Relaxed point defects in MgBe3Te4 (Pmn21)

Each is one defect in a periodic cell, named by the atoms that it adds and removes. Nearby atoms may have rearranged, and its site needn't be the most stable one. Unless it was free, the lattice is the bulk crystal's, which may come from another functional.

One Te vacancy (Be18Mg6Te23, charge +2), relaxed in r2SCAN:
47
Lattice="0 7.1555 -6.8011 8.2838 0 -6.8011 -8.2838 -7.1555 -6.8011" pbc="T T T"
Te 1.964 1.104 -17.958
Te -0.035 -2.426 -17.557
Be -2.157 -1.154 -16.985
Be 0 1.682 -16.858
Te -0.007 -5.098 -14.521
Te 2.272 -1.078 -14.496
Te -2.325 -1.046 -14.518
Te -0.006 2.131 -14.536
Mg -0.038 -2.425 -14.447
Te 4.151 2.439 -14.203
Be -4.191 -2.324 -13.628
Be -2.125 1.196 -13.591
Be 2.104 1.189 -13.594
Be 4.169 4.843 -13.604
Te -1.963 -6.052 -11.155
Te -4.213 -2.183 -11.157
Te 4.119 4.994 -11.151
Te 4.227 -2.157 -11.149
Te -1.887 1.12 -11.138
Te 1.913 1.132 -11.142
Te 0.042 4.705 -10.886
Be -6.227 -1.167 -10.174
Mg 4.176 2.433 -10.178
Be 2.065 5.988 -10.218
Mg -4.159 -4.751 -10.132
Be -2.625 -0.818 -10.071
Be 2.634 -0.809 -10.054
Be 0.019 2.332 -10.145
Mg -4.128 2.442 -10.139
Te -2.235 -1.087 -7.754
Te 2.266 -1.096 -7.737
Te 6.077 -1.123 -7.746
Te 0.003 2.144 -7.714
Te 2.201 6.021 -7.745
Te -4.164 -4.708 -7.393
Te 4.14 2.431 -7.416
Mg 0.012 -2.397 -6.872
Be -6.206 -6.031 -6.825
Be -4.126 -2.312 -6.802
Be 6.172 1.132 -6.828
Be -2.076 1.178 -6.773
Be 2.079 1.182 -6.78
Mg -0.011 4.733 -6.764
Te -1.903 1.09 -4.323
Te 1.926 1.111 -4.33
Be -1.967 -1.176 -3.404
Be 0.008 2.253 -3.39

One Te vacancy (Be18Mg6Te23, charge -2), relaxed in r2SCAN:
47
Lattice="0 7.1555 -6.8011 8.2838 0 -6.8011 -8.2838 -7.1555 -6.8011" pbc="T T T"
Te 1.922 1.088 -17.9
Te -0.084 -2.445 -17.66
Be -2.182 -1.169 -17.021
Te -0.002 -5.039 -14.525
Te 2.288 -1.202 -14.543
Te -2.25 -1.063 -14.546
Te 0.09 2.278 -14.498
Te 4.179 2.321 -14.169
Mg -0.018 -2.429 -13.681
Be -4.159 -2.321 -13.598
Be 2.111 1.1 -13.63
Be -1.981 1.218 -13.586
Te 3.975 5.07 -11.171
Te -1.928 -6.072 -11.131
Te -4.158 -2.175 -11.131
Te 4.103 -2.22 -11.138
Te 1.901 0.978 -11.114
Te -1.898 1.076 -11.101
Te -0.069 -2.523 -10.944
Te -0.028 4.707 -10.838
Mg 4.09 2.418 -10.297
Mg -4.135 -4.757 -10.15
Be 1.988 -1.337 -10.166
Be -6.251 -1.205 -10.203
Be -2.055 -1.196 -10.164
Be 0.042 2.288 -10.172
Be -0.006 -4.893 -10.148
Mg -4.12 2.372 -10.076
Be 1.95 5.976 -10.084
Mg 1.092 -1.698 -7.695
Te -1.993 -1.254 -7.706
Te 5.801 -1.09 -7.708
Te 0.123 1.935 -7.7
Te 2.122 5.975 -7.621
Te 4.15 2.439 -7.465
Te -4.115 -4.78 -7.393
Be -2.072 1.026 -6.851
Mg -0.209 4.59 -6.874
Be -6.217 -6.036 -6.758
Be -4.016 -2.364 -6.813
Be 6.187 1.162 -6.82
Be 3.547 -0.992 -6.655
Be 2.345 0.843 -6.597
Te -1.94 1.055 -4.328
Te 1.886 1.138 -4.191
Be -2.097 -1.214 -3.382
Be -0.058 2.304 -3.382

One Te vacancy (Be18Mg6Te23, charge +1, atomic moments summing to 0.2 μB), relaxed in r2SCAN:
47
Lattice="0 7.1555 -6.8011 8.2838 0 -6.8011 -8.2838 -7.1555 -6.8011" pbc="T T T"
Te 1.943 1.074 -17.97
Te -0.028 -2.447 -17.633
Be -2.068 -1.206 -16.968
Te -0.006 2.161 -14.601
Te -0.012 -4.957 -14.508
Te 2.138 -1.163 -14.483
Te -2.159 -1.146 -14.487
Te 4.144 2.424 -14.236
Be -4.142 -2.288 -13.652
Be -2.109 1.15 -13.655
Be 2.085 1.144 -13.658
Be 4.173 4.842 -13.626
Mg -0.021 -2.467 -13.17
Te -1.957 -6.082 -11.154
Te -4.221 -2.158 -11.171
Te 4.209 -2.166 -11.177
Te -1.89 1.127 -11.178
Te 1.915 1.128 -11.182
Te 4.144 5.001 -11.159
Te 0.043 4.714 -10.903
Be -0.003 -5.21 -10.186
Mg -4.148 -4.742 -10.179
Be -6.293 -1.204 -10.168
Be 0.019 2.325 -10.191
Mg -4.147 2.417 -10.186
Mg 4.167 2.43 -10.193
Be 2.08 5.999 -10.241
Be -2.517 -0.887 -10.139
Be 2.517 -0.888 -10.119
Te -2.261 -1.09 -7.782
Te 2.255 -1.098 -7.76
Te 6.086 -1.113 -7.769
Te -0.002 2.147 -7.753
Te 2.232 6.042 -7.779
Te -4.159 -4.729 -7.43
Te 4.142 2.438 -7.43
Mg -0.008 -2.395 -6.887
Be -6.243 -6.01 -6.85
Be -4.173 -2.31 -6.846
Be -2.08 1.175 -6.798
Be 2.073 1.19 -6.803
Be 6.208 1.15 -6.837
Mg 0.015 4.744 -6.798
Te -1.905 1.097 -4.334
Te 1.913 1.125 -4.343
Be -1.984 -1.173 -3.426
Be -0.001 2.313 -3.386

One Te vacancy (Be18Mg6Te23, charge -1, atomic moments summing to 0.4 μB), loosely relaxed in r2SCAN:
47
Lattice="0 7.1555 -6.8011 8.2838 0 -6.8011 -8.2838 -7.1555 -6.8011" pbc="T T T"
Te 1.936 1.091 -17.913
Te -0.064 -2.435 -17.653
Be -2.145 -1.139 -17.02
Te 2.294 -1.205 -14.551
Te -0.006 -5.04 -14.525
Te -2.237 -1.084 -14.537
Te 0.091 2.242 -14.494
Te 4.199 2.334 -14.178
Mg -0.002 -2.438 -13.65
Be 2.155 1.103 -13.676
Be -4.167 -2.328 -13.597
Be -2.008 1.191 -13.591
Te 4.162 -2.23 -11.156
Te 1.942 1.103 -11.153
Te 3.996 5.12 -11.183
Te -1.9 -6.038 -11.136
Te -4.128 -2.173 -11.123
Te -1.892 1.087 -11.112
Te 0.01 -2.475 -10.848
Te -0.012 4.721 -10.833
Be 2.046 -1.222 -10.665
Mg 4.163 2.496 -10.279
Mg -4.139 -4.768 -10.18
Be -6.235 -1.204 -10.217
Be -2.041 -1.167 -10.151
Be 0.02 2.287 -10.17
Be 0.034 -4.896 -10.148
Mg -4.12 2.347 -10.073
Be 1.991 6.011 -10.079
Te -1.995 -1.258 -7.692
Te 5.741 -1.102 -7.712
Te 0.107 1.97 -7.714
Te 2.119 5.974 -7.627
Te 4.141 2.432 -7.47
Te -4.119 -4.788 -7.416
Mg 0.785 -2.076 -6.893
Be -2.065 1.037 -6.859
Mg -0.236 4.623 -6.854
Be -6.222 -6.038 -6.774
Be -4.022 -2.38 -6.843
Be 6.173 1.148 -6.834
Be 3.4 -1.153 -6.703
Be 2.272 0.823 -6.691
Te -1.925 1.083 -4.342
Te 1.884 1.13 -4.256
Be -2.091 -1.147 -3.361
Be -0.038 2.312 -3.39

One Te vacancy (Be18Mg6Te23, charge -3, atomic moments summing to 0.4 μB), relaxed in r2SCAN:
47
Lattice="0 7.1555 -6.8011 8.2838 0 -6.8011 -8.2838 -7.1555 -6.8011" pbc="T T T"
Te 1.903 1.101 -17.903
Te -0.093 -2.454 -17.681
Be -2.162 -1.169 -16.975
Te 2.26 -1.198 -14.573
Te -0.026 -5.068 -14.534
Te -2.241 -1.052 -14.521
Te 0.064 2.295 -14.523
Te 4.182 2.312 -14.179
Mg -0.026 -2.454 -13.705
Be 2.077 1.126 -13.677
Be -4.151 -2.311 -13.601
Be -1.975 1.231 -13.583
Te 4.067 -2.198 -11.187
Te 1.864 1.013 -11.188
Te -1.945 -6.082 -11.127
Te -4.176 -2.183 -11.133
Te -1.935 1.093 -11.094
Te 4.001 5.069 -11.065
Te -0.115 -2.521 -10.996
Te -0.06 4.695 -10.759
Be 1.92 -1.295 -10.266
Mg 4.067 2.389 -10.323
Be -0.037 -4.874 -10.159
Mg -4.147 -4.767 -10.154
Be -6.272 -1.207 -10.224
Be -2.071 -1.198 -10.168
Be 0.017 2.279 -10.151
Mg -4.148 2.419 -10.083
Be 1.932 5.966 -10.046
Mg 1.589 -1.531 -7.803
Te -2.011 -1.295 -7.726
Te 5.781 -1.122 -7.678
Te 0.126 1.886 -7.692
Te 2.118 5.974 -7.592
Te 4.164 2.467 -7.486
Te -4.129 -4.782 -7.402
Be -4.028 -2.347 -6.852
Be -2.078 0.976 -6.877
Mg -0.223 4.552 -6.934
Be -6.23 -6.028 -6.76
Be 6.137 1.121 -6.804
Be 2.51 0.82 -6.507
Be 3.645 -0.973 -6.399
Te -1.953 1.03 -4.326
Te 1.875 1.12 -4.17
Be -2.139 -1.236 -3.352
Be -0.077 2.293 -3.384

One Mg vacancy (Be18Mg5Te24, charge -2), relaxed in r2SCAN:
47
Lattice="0 7.1555 -6.8011 8.2838 0 -6.8011 -8.2838 -7.1555 -6.8011" pbc="T T T"
Te 1.903 1.109 -17.942
Te 0.018 -2.432 -17.637
Be -2.045 -1.148 -16.91
Te -0.006 -4.882 -14.49
Te -2.081 -1.188 -14.484
Te 2.087 -1.2 -14.481
Te -0.006 2.135 -14.547
Te 4.128 2.425 -14.229
Be -4.065 -2.256 -13.633
Be -2.097 1.075 -13.643
Be 2.051 1.061 -13.645
Be 4.156 4.846 -13.606
Te -1.893 -6.054 -11.121
Te 4.123 -2.155 -11.146
Te -4.134 -2.14 -11.138
Te -1.907 1.092 -11.136
Te 1.92 1.099 -11.146
Te 4.155 5.005 -11.134
Te 0.013 -2.429 -10.943
Te 0.01 4.729 -10.856
Be 0.013 -4.768 -10.22
Mg -4.113 -4.726 -10.188
Be -1.985 -1.209 -10.224
Be 1.994 -1.209 -10.215
Be 0.006 2.303 -10.228
Mg -4.145 2.397 -10.212
Mg 4.141 2.409 -10.183
Be 2.078 5.998 -10.201
Be -6.198 -1.15 -10.119
Te -2.253 -1.097 -7.744
Te 2.229 -1.118 -7.722
Te 6.078 -1.102 -7.742
Te 0.002 2.148 -7.745
Te 2.247 6.05 -7.739
Te -4.146 -4.73 -7.429
Te 4.153 2.44 -7.417
Mg -0.027 -2.43 -6.858
Be -6.28 -5.957 -6.835
Be -4.221 -2.278 -6.845
Be -2.095 1.157 -6.799
Be 2.09 1.166 -6.794
Be 6.279 1.192 -6.812
Mg 0.024 4.756 -6.78
Te -1.9 1.107 -4.32
Te 1.921 1.125 -4.322
Be -2.075 -1.171 -3.411
Be 0.01 2.313 -3.314

One interstitial Te atom (Be18Mg6Te25, charge -2), loosely relaxed in r2SCAN:
49
Lattice="0 7.1555 -6.8011 8.2838 0 -6.8011 -8.2838 -7.1555 -6.8011" pbc="T T T"
Te 1.856 1.074 -18.072
Te -0.005 -2.436 -17.57
Be -2.084 -1.17 -16.95
Te 0.344 2.205 -14.578
Te -0.631 -5.181 -14.526
Te -2.156 -1.217 -14.484
Te 2.224 -0.695 -14.527
Te 4.279 2.544 -14.521
Mg 0.121 -2.524 -13.725
Be 4.041 4.798 -13.653
Be 2.382 1.444 -13.63
Be -4.163 -2.258 -13.488
Be -1.379 0.897 -13.462
Te 4.041 -2.107 -11.165
Te 2.043 1.184 -11.122
Te 4.098 4.982 -11.141
Te -2.029 -6.034 -11.004
Te -4.141 -2.176 -11.041
Te -1.617 0.93 -11.016
Mg -3.99 2.327 -10.955
Te 0.028 -2.485 -10.883
Te -0.062 4.726 -10.801
Be 0.046 -4.871 -10.23
Be 2.021 -1.134 -10.174
Be 2.02 5.992 -10.188
Be -1.994 -1.262 -10.118
Be -6.212 -1.086 -10.142
Be 0.125 2.322 -10.117
Mg 4.206 2.438 -10.072
Mg -4.132 -4.701 -9.669
Te -5.986 -3.901 -7.732
Te 2.077 -1.123 -7.67
Te 5.91 -1.134 -7.717
Te -2.3 -1 -7.725
Te 0.007 2.235 -7.664
Te 2.207 6.093 -7.721
Te 3.919 2.457 -7.323
Te -3.041 -4.733 -7.056
Be -6.759 -6.002 -6.884
Be -4.353 -2.237 -6.862
Be -2.106 1.267 -6.888
Mg -0.243 -2.489 -6.779
Be 1.945 1.148 -6.676
Be 5.79 1.051 -6.67
Mg -0.057 4.842 -6.737
Te -1.973 1.097 -4.404
Te 1.908 1.134 -4.212
Be -2.162 -1.157 -3.41
Be -0.119 2.26 -3.336

One interstitial Te atom (Be18Mg6Te25, charge -1, atomic moments summing to 0.6 μB), loosely relaxed in r2SCAN:
49
Lattice="0 7.1555 -6.8011 8.2838 0 -6.8011 -8.2838 -7.1555 -6.8011" pbc="T T T"
Te 1.814 1.025 -17.966
Te -0.016 -2.465 -17.527
Be -2.098 -1.172 -16.936
Te -0.524 -5.16 -14.51
Te -2.145 -1.17 -14.468
Te 2.329 -0.911 -14.488
Te 0.381 2.102 -14.528
Te 4.221 2.559 -14.306
Mg 0.201 -2.564 -13.667
Be -1.663 1.052 -13.563
Be 4.045 4.873 -13.594
Be -4.15 -2.266 -13.518
Be 2.36 1.254 -13.546
Te 4.109 -2.181 -11.152
Te -2.038 -6.069 -11.054
Te -4.152 -2.136 -11.077
Te -1.864 1.09 -11.139
Te 1.941 1.121 -11.101
Te 4.088 4.996 -11.111
Te -0.062 4.728 -10.887
Te -0.004 -2.469 -10.846
Mg -4.187 2.348 -10.311
Be -0.015 -4.886 -10.184
Be 2.04 -1.178 -10.19
Be -2.029 -1.138 -10.168
Be 0.007 2.344 -10.203
Be 1.99 5.977 -10.212
Be -6.225 -1.156 -10.114
Mg 4.114 2.428 -10.093
Mg -4.264 -4.71 -9.977
Te -2.737 -4.174 -7.655
Te 2.121 -1.109 -7.703
Te 5.95 -1.141 -7.722
Te -2.181 -0.788 -7.742
Te 0.003 2.285 -7.729
Te 2.195 5.999 -7.742
Te -5.753 -4.269 -7.573
Te 3.95 2.454 -7.336
Mg -0.19 -2.475 -6.894
Be -6.763 -6.209 -6.785
Be -4.064 -2.219 -6.812
Be 1.931 1.164 -6.752
Be -2.05 1.384 -6.817
Be 5.833 1.061 -6.698
Mg -0.055 4.821 -6.698
Te -2.011 1.111 -4.358
Te 1.819 1.101 -4.293
Be -2.124 -1.174 -3.411
Be -0.136 2.245 -3.341

One interstitial Mg atom (Be18Mg7Te24, charge +2), loosely relaxed in r2SCAN:
49
Lattice="0 7.1555 -6.8011 8.2838 0 -6.8011 -8.2838 -7.1555 -6.8011" pbc="T T T"
Te 1.915 1.097 -17.97
Te 0.003 -2.435 -17.629
Be -2.054 -1.153 -17.027
Te -0.002 -5.035 -14.57
Te -2.239 -1.108 -14.565
Te 0 2.116 -14.575
Te 2.253 -1.126 -14.549
Te 4.114 2.423 -14.225
Mg -0.008 -2.428 -13.705
Be -2.08 1.139 -13.667
Be 2.053 1.133 -13.651
Be -4.148 -2.313 -13.646
Be 4.19 4.802 -13.594
Te -1.909 -6.053 -11.156
Te -4.197 -2.176 -11.183
Te 4.199 -2.18 -11.184
Te -1.925 1.125 -11.152
Te 4.142 5.023 -11.168
Te 1.944 1.136 -11.15
Te 0.018 -2.462 -10.896
Te 0.018 4.78 -10.844
Be -2.191 -1.213 -10.296
Be 2.194 -1.215 -10.29
Be 0.007 2.441 -10.255
Be 0.008 -4.905 -10.224
Mg -4.128 -4.764 -10.206
Be -6.236 -1.162 -10.218
Mg -4.187 2.4 -10.176
Mg 4.193 2.457 -10.178
Be 2.095 6.02 -10.224
Mg 0.004 -0.093 -9.253
Te -2.225 -1.099 -7.767
Te 2.22 -1.109 -7.753
Te 6.019 -1.091 -7.771
Te 2.243 6.046 -7.767
Te -0.011 2.229 -7.718
Te -4.135 -4.748 -7.441
Te 4.146 2.438 -7.437
Be -6.215 -6.003 -6.832
Mg -0.008 -2.495 -6.774
Be -4.185 -2.384 -6.825
Be -2.125 1.191 -6.779
Be 2.111 1.208 -6.785
Be 6.196 1.169 -6.814
Mg -0.012 4.903 -6.761
Te 1.919 1.12 -4.353
Te -1.913 1.107 -4.344
Be -2.052 -1.139 -3.415
Be 0.009 2.307 -3.425

One interstitial Mg atom (Be18Mg7Te24, charge +1, atomic moments summing to 0.4 μB), loosely relaxed in r2SCAN:
49
Lattice="0 7.1555 -6.8011 8.2838 0 -6.8011 -8.2838 -7.1555 -6.8011" pbc="T T T"
Te 1.923 1.09 -17.974
Te -0.002 -2.43 -17.616
Be -2.068 -1.161 -17.01
Te -0.007 -5.032 -14.572
Te -2.235 -1.103 -14.554
Te -0.006 2.118 -14.581
Te 2.237 -1.115 -14.546
Te 4.136 2.431 -14.243
Mg -0.007 -2.43 -13.687
Be -2.1 1.162 -13.664
Be 2.064 1.155 -13.653
Be -4.146 -2.311 -13.637
Be 4.204 4.814 -13.585
Te -1.915 -6.066 -11.156
Te -4.179 -2.169 -11.176
Te 4.164 -2.16 -11.176
Te -1.935 1.13 -11.182
Te 1.939 1.14 -11.171
Te 4.148 5.008 -11.15
Te 0.021 -2.5 -10.908
Te 0.017 4.776 -10.857
Be -2.121 -1.198 -10.287
Be -0.002 2.417 -10.252
Be 0.008 -4.911 -10.238
Mg -4.133 -4.754 -10.21
Be -6.224 -1.168 -10.215
Be 2.126 -1.218 -10.238
Mg -4.173 2.419 -10.196
Mg 4.179 2.434 -10.196
Be 2.093 6.02 -10.233
Mg 0 -0.081 -9.202
Te -2.242 -1.132 -7.758
Te 6.041 -1.096 -7.772
Te 2.248 6.051 -7.773
Te 2.248 -1.138 -7.732
Te -0.001 2.259 -7.711
Te -4.159 -4.73 -7.449
Te 4.151 2.439 -7.448
Be -6.213 -6.001 -6.838
Mg -0.007 -2.479 -6.796
Be -4.2 -2.366 -6.804
Be -2.113 1.174 -6.804
Be 2.109 1.197 -6.799
Be 6.194 1.162 -6.819
Mg 0.007 4.893 -6.75
Te -1.906 1.103 -4.356
Te 1.918 1.123 -4.359
Be -2.058 -1.151 -3.427
Be 0.007 2.306 -3.428

Te in place of one Mg atom (Be18Mg5Te25, charge +2), loosely relaxed in r2SCAN:
48
Lattice="0 7.1555 -6.8011 8.2838 0 -6.8011 -8.2838 -7.1555 -6.8011" pbc="T T T"
Te 1.944 1.105 -17.937
Te 0.019 -2.446 -17.529
Be -2.084 -1.184 -17.064
Te -0.002 -5.312 -14.587
Te -2.461 -1.019 -14.573
Te 2.442 -0.982 -14.565
Te -0.005 2.155 -14.569
Te 4.158 2.452 -14.238
Te -0.012 -2.385 -13.655
Be -4.2 -2.401 -13.552
Be -2.092 1.249 -13.57
Be 2.097 1.268 -13.585
Be 4.115 4.843 -13.633
Te 4.124 4.998 -11.169
Te -1.917 -6.068 -11.134
Te -4.143 -2.163 -11.125
Te 4.172 -2.143 -11.142
Te -1.892 1.127 -11.137
Te 1.916 1.143 -11.149
Te 0.02 4.727 -10.81
Te 0.026 -2.43 -10.734
Be 0.011 -4.924 -10.232
Mg -4.152 -4.764 -10.201
Be -6.204 -1.158 -10.229
Be -2.119 -1.102 -10.213
Be 2.159 -1.095 -10.227
Be 0.017 2.33 -10.184
Mg -4.118 2.43 -10.19
Mg 4.158 2.419 -10.207
Be 2.069 5.996 -10.229
Te -2.194 -1.07 -7.751
Te 2.199 -1.123 -7.766
Te 6.054 -1.136 -7.738
Te 0.001 2.175 -7.728
Te 2.244 6.057 -7.744
Te -4.146 -4.695 -7.431
Te 4.122 2.402 -7.438
Be -6.142 -6.019 -6.767
Be -4.051 -2.331 -6.766
Be 6.12 1.103 -6.778
Be -2.068 1.197 -6.796
Be 2.04 1.15 -6.826
Mg -0.002 -2.414 -6.747
Mg -0.003 4.746 -6.737
Te 1.921 1.097 -4.364
Te -1.916 1.098 -4.34
Be -2.03 -1.156 -3.4
Be 0.01 2.256 -3.447

Te in place of one Mg atom (Be18Mg5Te25, charge +1, atomic moments summing to 0.6 μB), loosely relaxed in r2SCAN:
48
Lattice="0 7.1555 -6.8011 8.2838 0 -6.8011 -8.2838 -7.1555 -6.8011" pbc="T T T"
Te 1.93 1.128 -17.94
Te 0.022 -2.439 -17.563
Be -2.094 -1.162 -17.075
Te -0.009 -5.327 -14.597
Te -2.464 -1 -14.597
Te 2.467 -0.951 -14.581
Te -0.007 2.122 -14.529
Te 4.151 2.46 -14.228
Te 0.005 -2.368 -13.973
Be -4.186 -2.385 -13.562
Be 2.096 1.255 -13.559
Be 4.122 4.849 -13.614
Be -2.093 1.232 -13.545
Te 4.12 4.993 -11.157
Te -1.915 -6.047 -11.132
Te -4.128 -2.154 -11.135
Te 4.15 -2.148 -11.123
Te -1.898 1.102 -11.112
Te 1.915 1.112 -11.125
Te 0.012 4.726 -10.824
Te 0.017 -2.445 -10.672
Be 0.007 -4.865 -10.197
Mg -4.145 -4.745 -10.194
Be -2.048 -1.159 -10.191
Be 2.082 -1.155 -10.194
Be -6.179 -1.135 -10.244
Be 0.014 2.325 -10.193
Mg -4.122 2.421 -10.185
Mg 4.148 2.408 -10.201
Be 2.061 5.996 -10.223
Te -2.195 -1.072 -7.72
Te 2.225 -1.109 -7.729
Te 6.051 -1.139 -7.732
Te 0.001 2.172 -7.73
Te 2.238 6.056 -7.737
Te -4.145 -4.69 -7.421
Te 4.129 2.409 -7.434
Be -6.157 -6.012 -6.77
Mg 0.01 -2.427 -6.788
Be 6.131 1.105 -6.776
Be -2.076 1.194 -6.79
Be 2.053 1.156 -6.812
Mg -0.001 4.75 -6.75
Be -4.059 -2.319 -6.75
Te 1.93 1.105 -4.355
Te -1.92 1.096 -4.336
Be -2.046 -1.166 -3.4
Be 0.009 2.253 -3.44

Te in place of one Be atom (Be17Mg6Te25, charge +4), loosely relaxed in r2SCAN:
48
Lattice="0 7.1555 -6.8011 8.2838 0 -6.8011 -8.2838 -7.1555 -6.8011" pbc="T T T"
Te 0.015 -2.573 -17.594
Be -1.961 -1.427 -16.864
Te -2.253 -1.138 -14.504
Te 2.199 -1.136 -14.463
Te -0.007 -5.088 -14.421
Te 0.016 2.201 -14.343
Te 4.176 2.441 -14.226
Mg -0.032 -2.454 -13.655
Be 4.173 4.857 -13.698
Be -4.166 -2.347 -13.628
Be -2.169 1.124 -13.649
Be 2.197 1.151 -13.606
Te 4.159 5.178 -11.255
Te -2.243 -6.455 -11.207
Te -4.185 -2.111 -11.158
Te -6.12 0.784 -11.187
Te -1.775 1.116 -11.183
Te 2.026 1.305 -11.154
Te 4.098 -2.153 -11.15
Te -0.054 -1.806 -10.894
Te 0.009 4.741 -10.87
Te 0.019 -4.711 -10.337
Be 2.177 -0.944 -10.17
Be 0.074 2.378 -10.175
Mg -4.053 2.454 -10.151
Mg 4.287 2.535 -10.153
Be 2.043 6.008 -10.222
Mg -4.262 -4.74 -10.143
Be -2.261 -1.042 -10.088
Be -6.3 -1.394 -10.047
Te 6.091 -1.17 -7.808
Te 2.273 -1.068 -7.759
Te 0.006 2.116 -7.758
Te 2.224 5.961 -7.778
Te -2.31 -1.065 -7.707
Te -4.165 -4.727 -7.408
Te 4.149 2.425 -7.41
Be -6.181 -6.099 -6.892
Be 6.138 1.068 -6.89
Be -4.173 -2.324 -6.777
Mg -0.003 -2.198 -6.806
Be -2.055 1.184 -6.776
Be 2.08 1.182 -6.808
Mg 0.001 4.683 -6.784
Te -1.911 1.085 -4.325
Te 1.866 1.101 -4.343
Be -2.086 -1.177 -3.435
Be -0.015 2.197 -3.333

Te in place of one Be atom (Be17Mg6Te25, charge +3, atomic moments summing to 0.6 μB), loosely relaxed in r2SCAN:
48
Lattice="0 7.1555 -6.8011 8.2838 0 -6.8011 -8.2838 -7.1555 -6.8011" pbc="T T T"
Te 0.017 -2.534 -17.606
Be -2.017 -1.385 -16.916
Te -0.01 -5.071 -14.463
Te -2.246 -1.126 -14.521
Te 2.216 -1.128 -14.499
Te 0.002 2.173 -14.253
Te 4.162 2.434 -14.219
Mg -0.019 -2.44 -13.676
Be 4.168 4.842 -13.651
Be -4.152 -2.342 -13.625
Be -2.195 1.123 -13.598
Be 2.191 1.138 -13.582
Te -2.198 -6.384 -11.22
Te -4.127 -2.14 -11.154
Te 4.123 -2.116 -11.163
Te -6.12 0.835 -11.213
Te 4.136 5.056 -11.2
Te -1.892 1.18 -11.139
Te 1.973 1.245 -11.137
Te 0.008 -1.858 -10.922
Te 0.012 4.735 -10.835
Te -0.013 -4.748 -10.272
Mg -4.247 -4.739 -10.168
Be 2.196 -0.991 -10.162
Be 0.03 2.362 -10.18
Mg 4.242 2.473 -10.166
Be 2.056 5.99 -10.216
Be -6.249 -1.361 -10.104
Be -2.184 -1.024 -10.137
Mg -4.097 2.511 -10.142
Te 6.082 -1.165 -7.789
Te 2.226 5.973 -7.763
Te -2.273 -1.082 -7.734
Te 2.276 -1.089 -7.74
Te 0.001 2.121 -7.749
Te -4.165 -4.719 -7.43
Te 4.136 2.423 -7.417
Be -6.187 -6.075 -6.91
Be 6.146 1.085 -6.906
Be -4.155 -2.31 -6.799
Mg 0.003 -2.219 -6.769
Be -2.065 1.17 -6.787
Be 2.069 1.169 -6.805
Mg -0.002 4.69 -6.79
Te -1.907 1.088 -4.328
Te 1.879 1.089 -4.341
Be -2.06 -1.168 -3.429
Be -0.007 2.233 -3.365

Mg in place of one Te atom (Be18Mg7Te23, charge +2), relaxed in r2SCAN:
48
Lattice="0 7.1555 -6.8011 8.2838 0 -6.8011 -8.2838 -7.1555 -6.8011" pbc="T T T"
Te 1.89 1.074 -17.933
Te -0.029 -2.448 -17.595
Be -2.065 -1.161 -16.961
Te -0.062 -5.071 -14.507
Te -2.227 -1.086 -14.516
Te 2.255 -1.149 -14.528
Te 0.026 2.203 -14.515
Te 4.118 2.369 -14.232
Mg -0.016 -2.456 -13.641
Be -4.162 -2.24 -13.575
Be 2.052 1.118 -13.632
Be -2.081 1.199 -13.585
Be 4.315 4.588 -13.405
Te -1.93 -6.069 -11.083
Te -4.158 -2.152 -11.134
Te 4.124 -2.199 -11.141
Te -1.908 1.105 -11.125
Te 1.903 1.109 -11.106
Te 4.102 5.015 -11.075
Te -0.005 4.722 -10.892
Te -0.068 -2.488 -10.847
Be 1.944 -1.254 -10.794
Be 0.01 -4.9 -10.183
Be -6.239 -1.187 -10.199
Be -2.086 -1.14 -10.2
Be -0.024 2.324 -10.228
Mg -4.168 2.352 -10.21
Mg 4.165 2.419 -10.205
Be 1.996 5.976 -10.17
Mg -4.129 -4.723 -10.149
Mg 2.854 -0.611 -8.113
Te -2.138 -1.129 -7.732
Te 5.921 -1.147 -7.728
Te -0.046 2.128 -7.749
Te 2.182 6.022 -7.717
Te -4.158 -4.74 -7.401
Te 4.098 2.36 -7.418
Be -4.09 -2.341 -6.852
Mg 0.304 -2.269 -6.907
Be -6.238 -6.01 -6.783
Be -2.091 1.105 -6.781
Be 6.181 1.118 -6.715
Mg -0.032 4.728 -6.74
Be 1.95 1.568 -6.567
Te -1.921 1.077 -4.32
Te 1.885 1.137 -4.247
Be -2.066 -1.184 -3.44
Be -0.054 2.308 -3.346

Mg in place of one Te atom (Be18Mg7Te23, charge +4), loosely relaxed in r2SCAN:
48
Lattice="0 7.1555 -6.8011 8.2838 0 -6.8011 -8.2838 -7.1555 -6.8011" pbc="T T T"
Te 1.964 1.168 -17.896
Te 0.016 -2.417 -17.629
Be -2.173 -1.225 -17.06
Mg -0.014 0.018 -16.077
Te -0.04 -4.944 -14.504
Te -2.188 -0.978 -14.517
Te 2.166 -0.981 -14.517
Te 4.244 2.519 -14.163
Be -4.215 -2.342 -13.564
Mg -0.014 -2.39 -13.462
Be 4.186 4.913 -13.531
Be -2.652 1.056 -13.314
Be 2.632 1.055 -13.306
Te -1.978 -6.014 -11.107
Te -4.102 -2.14 -11.137
Te 4.153 -2.09 -11.087
Te -1.935 1.134 -11.07
Te 1.923 1.138 -11.07
Te 4.083 5.019 -11.1
Be -0.018 -4.677 -10.942
Te 0.016 -2.353 -10.695
Te 0.005 4.741 -10.723
Be -6.118 -1.211 -10.257
Be -2.093 -1.126 -10.158
Be 0.01 2.361 -10.18
Mg -4.228 -4.707 -10.149
Be 2.128 -1.117 -10.141
Mg 4.178 2.434 -10.139
Mg -4.093 2.524 -10.088
Be 2.051 6.038 -10.145
Te -2.305 -1.077 -7.722
Te 2.297 -1.097 -7.703
Te 6.071 -1.06 -7.696
Te 0.029 2.138 -7.731
Te 2.253 6.087 -7.691
Te -4.283 -4.627 -7.391
Te 4.15 2.467 -7.387
Be 6.176 1.188 -6.861
Be -6.303 -5.982 -6.836
Be -2.024 1.188 -6.758
Be 2.096 1.185 -6.785
Mg 0.006 4.75 -6.845
Be -4.107 -2.29 -6.681
Mg -0.007 -1.788 -6.527
Te -1.895 1.13 -4.299
Te 1.899 1.127 -4.32
Be 0.006 2.295 -3.368
Be -2.044 -1.11 -3.34
